Relaxed crystal structures

ThRuP (Pnma), relaxed in r2SCAN:
{"group": "Pnma", "cell": {"a": 7.104, "b": 4.156, "c": 7.747}, "sites": [["Th", "4c", 0.0025, 0.25, 0.1931], ["Ru", "4c", 0.1364, 0.25, 0.5529], ["P", "4c", 0.2878, 0.25, 0.9145]]}

HfRuP (Pnma), relaxed in r2SCAN:
{"group": "Pnma", "cell": {"a": 6.37, "b": 3.852, "c": 7.297}, "sites": [["Hf", "4c", 0.0239, 0.25, 0.1804], ["Ru", "4c", 0.1539, 0.25, 0.5602], ["P", "4c", 0.2733, 0.25, 0.8769]]}

LuIrP (Pnma), relaxed in r2SCAN:
{"group": "Pnma", "cell": {"a": 6.575, "b": 3.974, "c": 7.428}, "sites": [["Lu", "4c", 0.0235, 0.25, 0.1794], ["Ir", "4c", 0.1553, 0.25, 0.5617], ["P", "4c", 0.2749, 0.25, 0.8792]]}
